Relaxed crystal structures

Rb2Al2Si3O10 (Fdd2), relaxed in r2SCAN:
{"group": "Fdd2", "cell": {"a": 17.266, "b": 18.606, "c": 6.521}, "sites": [["Rb", "16b", 0.0464, 0.1869, 0], ["Al", "16b", 0.04, 0.0933, 0.4887], ["Si", "8a", 0, 0, 0.8715], ["Si", "16b", 0.1022, 0.4668, 0.7471], ["O", "16b", 0.0452, 0.0594, 0.7384], ["O", "16b", 0.0548, 0.4176, 0.9059], ["O", "16b", 0.0599, 0.1861, 0.4813], ["O", "16b", 0.0633, 0.459, 0.5171], ["O", "16b", 0.1034, 0.0501, 0.317]]}

K2Al2Si3O10 (Fdd2), relaxed in r2SCAN:
{"group": "Fdd2", "cell": {"a": 16.896, "b": 18.174, "c": 6.504}, "sites": [["K", "16b", 0.0498, 0.1835, 0], ["Al", "16b", 0.035, 0.0978, 0.4838], ["Si", "8a", 0, 0, 0.866], ["Si", "16b", 0.1064, 0.4717, 0.7417], ["O", "16b", 0.0415, 0.064, 0.7343], ["O", "16b", 0.0612, 0.419, 0.9019], ["O", "16b", 0.0524, 0.1936, 0.475], ["O", "16b", 0.0676, 0.4619, 0.5108], ["O", "16b", 0.1016, 0.0569, 0.3098]]}

Rb2Si3B2O10 (Fdd2), relaxed in r2SCAN:
{"group": "Fdd2", "cell": {"a": 17.738, "b": 16.405, "c": 6.083}, "sites": [["Rb", "16b", 0.0541, 0.2054, 0], ["B", "16b", 0.043, 0.0953, 0.4878], ["Si", "8a", 0, 0, 0.8505], ["Si", "16b", 0.0859, 0.4524, 0.759], ["O", "16b", 0.0533, 0.0578, 0.7058], ["O", "16b", 0.038, 0.3959, 0.9282], ["O", "16b", 0.0755, 0.1778, 0.5007], ["O", "16b", 0.053, 0.4428, 0.507], ["O", "16b", 0.0829, 0.0482, 0.3201]]}

Rb2Si3B2O10 (I212121), relaxed in r2SCAN:
{"group": "I2_12_12_1", "cell": {"a": 11.995, "b": 12.183, "c": 6.084}, "sites": [["Rb", "4b", 0.25, 0.5997, 0], ["Rb", "4a", 0.1488, 0, 0.25], ["B", "8d", 0.1432, 0.2975, 0.9895], ["Si", "4c", 0, 0.25, 0.3443], ["Si", "8d", 0.0426, 0.1217, 0.7597], ["O", "4b", 0.25, 0.3492, 0], ["O", "4a", 0.397, 0, 0.25], ["O", "8d", 0.1132, 0.2485, 0.2054], ["O", "8d", 0.9403, 0.1153, 0.9297], ["O", "8d", 0.001, 0.142, 0.506], ["O", "8d", 0.1383, 0.2087, 0.8203]]}

Li2Al2Si3O10 (P-1), relaxed in r2SCAN:
{"group": "P-1", "cell": {"a": 9.74, "b": 10.32, "c": 8.613, "alpha": 107.02, "beta": 96.12, "gamma": 124.12}, "sites": [["Al", "1b", 0, 0, 0.5], ["Al", "1c", 0, 0.5, 0], ["Al", "2i", 0.3092, 0.8501, 0.1602], ["Al", "2i", 0.7856, 0.8394, 0.1504], ["Al", "2i", 0.9963, 0.7421, 0.259], ["Li", "2i", 0.0978, 0.9443, 0.0509], ["Li", "2i", 0.6, 0.9495, 0.055], ["Li", "2i", 0.2137, 0.6486, 0.3779], ["Li", "2i", 0.6714, 0.6261, 0.3491], ["Si", "2i", 0.4724, 0.2362, 0.339], ["Si", "2i", 0.9763, 0.2361, 0.3511], ["Si", "2i", 0.7868, 0.3491, 0.2401], ["Si", "2i", 0.2716, 0.3428, 0.2302], ["Si", "2i", 0.6328, 0.941, 0.438], ["Si", "2i", 0.3688, 0.5639, 0.0545], ["O", "2i", 0.3507, 0.0539, 0.1749], ["O", "2i", 0.8504, 0.0555, 0.1833], ["O", "2i", 0.5333, 0.9496, 0.2861], ["O", "2i", 0.007, 0.9305, 0.2835], ["O", "2i", 0.2444, 0.8744, 0.3862], ["O", "2i", 0.7536, 0.881, 0.3834], ["O", "2i", 0.5182, 0.2118, 0.5109], ["O", "2i", 0.9505, 0.7762, 0.4777], ["O", "2i", 0.8725, 0.3173, 0.3867], ["O", "2i", 0.375, 0.3242, 0.374], ["O", "2i", 0.6657, 0.1827, 0.058], ["O", "2i", 0.1594, 0.1759, 0.0508], ["O", "2i", 0.549, 0.7155, 0.0461], ["O", "2i", 0.0666, 0.7172, 0.0707], ["O", "2i", 0.2444, 0.6166, 0.1149], ["O", "2i", 0.7494, 0.6133, 0.1288], ["O", "2i", 0.4193, 0.5138, 0.2069], ["O", "2i", 0.949, 0.5219, 0.2262], ["O", "2i", 0.1489, 0.3802, 0.3154], ["O", "2i", 0.6592, 0.3829, 0.3241]]}

Na2Al2Si3O10 (P-1), relaxed in r2SCAN:
{"group": "P-1", "cell": {"a": 9.986, "b": 10.614, "c": 8.908, "alpha": 108.21, "beta": 95.61, "gamma": 123.59}, "sites": [["Al", "1b", 0, 0, 0.5], ["Al", "1c", 0, 0.5, 0], ["Al", "2i", 0.3056, 0.8412, 0.1707], ["Al", "2i", 0.779, 0.8297, 0.1596], ["Al", "2i", 0.9943, 0.7392, 0.2623], ["Na", "2i", 0.0968, 0.9373, 0.0533], ["Na", "2i", 0.5966, 0.9497, 0.0628], ["Na", "2i", 0.2077, 0.6278, 0.3893], ["Na", "2i", 0.6608, 0.6112, 0.3738], ["Si", "2i", 0.4789, 0.2296, 0.3347], ["Si", "2i", 0.9801, 0.2274, 0.3501], ["Si", "2i", 0.7969, 0.35, 0.2352], ["Si", "2i", 0.2775, 0.3374, 0.2192], ["Si", "2i", 0.636, 0.9393, 0.4439], ["Si", "2i", 0.3621, 0.5586, 0.0544], ["O", "2i", 0.3643, 0.0473, 0.183], ["O", "2i", 0.8534, 0.0464, 0.1957], ["O", "2i", 0.5253, 0.9383, 0.2996], ["O", "2i", -0.001, 0.9211, 0.2878], ["O", "2i", 0.2428, 0.8781, 0.3858], ["O", "2i", 0.7573, 0.8848, 0.3875], ["O", "2i", 0.5032, 0.2117, 0.5072], ["O", "2i", 0.9568, 0.7783, 0.4777], ["O", "2i", 0.8912, 0.3207, 0.3694], ["O", "2i", 0.3954, 0.328, 0.3505], ["O", "2i", 0.6834, 0.1971, 0.0525], ["O", "2i", 0.1763, 0.1821, 0.0406], ["O", "2i", 0.5443, 0.704, 0.0561], ["O", "2i", 0.0673, 0.7126, 0.0808], ["O", "2i", 0.24, 0.6125, 0.1104], ["O", "2i", 0.7527, 0.6131, 0.1268], ["O", "2i", 0.4033, 0.5102, 0.2038], ["O", "2i", 0.9448, 0.5231, 0.2265], ["O", "2i", 0.1538, 0.3552, 0.3147], ["O", "2i", 0.6691, 0.367, 0.3306]]}

Na2Al2Si3O10 (P-1), relaxed in r2SCAN:
{"group": "P-1", "cell": {"a": 10.294, "b": 10.572, "c": 8.584, "alpha": 103.75, "beta": 96.79, "gamma": 126.51}, "sites": [["Al", "1b", 0, 0, 0.5], ["Al", "1c", 0, 0.5, 0], ["Na", "2i", 0.3268, 0.8632, 0.1968], ["Na", "2i", 0.7512, 0.796, 0.1388], ["Al", "2i", 0.9969, 0.7436, 0.2589], ["Al", "2i", 0.0867, 0.9299, 0.0655], ["Al", "2i", 0.604, 0.9456, 0.0648], ["Na", "2i", 0.2098, 0.633, 0.3892], ["Na", "2i", 0.6637, 0.6139, 0.3757], ["Si", "2i", 0.4736, 0.2324, 0.3268], ["Si", "2i", 0.9849, 0.2308, 0.3362], ["Si", "2i", 0.7884, 0.3318, 0.2364], ["Si", "2i", 0.2756, 0.3378, 0.22], ["Si", "2i", 0.6736, 0.9602, 0.4459], ["Si", "2i", 0.3359, 0.5585, 0.0294], ["O", "2i", 0.3418, 0.0718, 0.1474], ["O", "2i", 0.855, 0.0734, 0.1499], ["O", "2i", 0.5924, 0.9697, 0.2808], ["O", "2i", 0.0331, 0.9392, 0.2671], ["O", "2i", 0.2128, 0.8551, 0.4001], ["O", "2i", 0.7692, 0.8841, 0.4042], ["O", "2i", 0.4805, 0.1778, 0.4868], ["O", "2i", 0.96, 0.7976, 0.4991], ["O", "2i", 0.9015, 0.321, 0.3761], ["O", "2i", 0.4103, 0.3445, 0.3541], ["O", "2i", 0.6423, 0.1477, 0.0755], ["O", "2i", 0.1348, 0.1502, 0.0717], ["O", "2i", 0.5049, 0.723, 0.0158], ["O", "2i", 0.05, 0.7311, 0.0609], ["O", "2i", 0.2238, 0.5985, 0.1112], ["O", "2i", 0.7642, 0.5967, 0.1549], ["O", "2i", 0.3958, 0.4928, 0.1604], ["O", "2i", 0.9371, 0.499, 0.2054], ["O", "2i", 0.1729, 0.3767, 0.3223], ["O", "2i", 0.674, 0.3598, 0.3362]]}

Rb2Si3B2O10 (Cc), relaxed in r2SCAN:
{"group": "Cc", "cell": {"a": 6.098, "b": 17.031, "c": 9.098, "beta": 109.27}, "sites": [["Rb", "4a", 0.065, 0.9159, 0.4], ["Rb", "4a", 0.6725, 0.8183, 0.6075], ["B", "4a", 0.4684, 0.9146, 0.1805], ["B", "4a", 0.6542, 0.7901, 0.0928], ["Si", "4a", -0.0011, 0.8757, 0.0129], ["Si", "4a", 0.5635, 0.9709, 0.9137], ["Si", "4a", 0.2896, 0.8256, 0.8218], ["O", "4a", 0.5294, 0.8332, 0.176], ["O", "4a", 0.3423, 0.9191, 0.8057], ["O", "4a", 0.576, 0.9687, 0.0937], ["O", "4a", 0.5251, 0.7827, 0.923], ["O", "4a", 0.2121, 0.9272, 0.1185], ["O", "4a", 0.0814, 0.8179, 0.8972], ["O", "4a", 0.8036, 0.934, 0.8981], ["O", "4a", 0.8886, 0.8233, 0.1171], ["O", "4a", 0.5434, 0.9402, 0.3489], ["O", "4a", 0.6904, 0.707, 0.1467]]}

Na2Sc2Si3O10 (P-1), relaxed in r2SCAN:
{"group": "P-1", "cell": {"a": 10.457, "b": 11.071, "c": 9.215, "alpha": 105.82, "beta": 96.08, "gamma": 124.35}, "sites": [["Sc", "1b", 0, 0, 0.5], ["Sc", "1c", 0, 0.5, 0], ["Sc", "2i", 0.3194, 0.8542, 0.175], ["Sc", "2i", 0.769, 0.8236, 0.1482], ["Sc", "2i", 0.9924, 0.7335, 0.2682], ["Na", "2i", 0.0945, 0.9389, 0.0553], ["Na", "2i", 0.5992, 0.9478, 0.0615], ["Na", "2i", 0.2082, 0.6137, 0.3881], ["Na", "2i", 0.6545, 0.6153, 0.3816], ["Si", "2i", 0.4866, 0.2355, 0.3316], ["Si", "2i", 0.9876, 0.2278, 0.3385], ["Si", "2i", 0.7955, 0.3371, 0.2361], ["Si", "2i", 0.2848, 0.337, 0.2229], ["Si", "2i", 0.6377, 0.936, 0.4497], ["Si", "2i", 0.3565, 0.5541, 0.0551], ["O", "2i", 0.3735, 0.0686, 0.182], ["O", "2i", 0.8653, 0.0598, 0.1891], ["O", "2i", 0.5427, 0.9422, 0.3072], ["O", "2i", 0.9981, 0.9182, 0.2774], ["O", "2i", 0.2527, 0.8925, 0.3933], ["O", "2i", 0.7471, 0.88, 0.3917], ["O", "2i", 0.4983, 0.2088, 0.4971], ["O", "2i", 0.9558, 0.7812, 0.4956], ["O", "2i", 0.903, 0.3171, 0.3604], ["O", "2i", 0.4159, 0.3392, 0.3453], ["O", "2i", 0.6802, 0.1899, 0.0661], ["O", "2i", 0.1793, 0.1816, 0.0619], ["O", "2i", 0.5252, 0.698, 0.0486], ["O", "2i", 0.0731, 0.723, 0.0824], ["O", "2i", 0.2469, 0.6089, 0.1146], ["O", "2i", 0.7456, 0.6044, 0.1153], ["O", "2i", 0.3991, 0.5012, 0.1962], ["O", "2i", 0.9358, 0.5039, 0.2232], ["O", "2i", 0.1667, 0.3537, 0.3162], ["O", "2i", 0.6784, 0.3564, 0.3355]]}
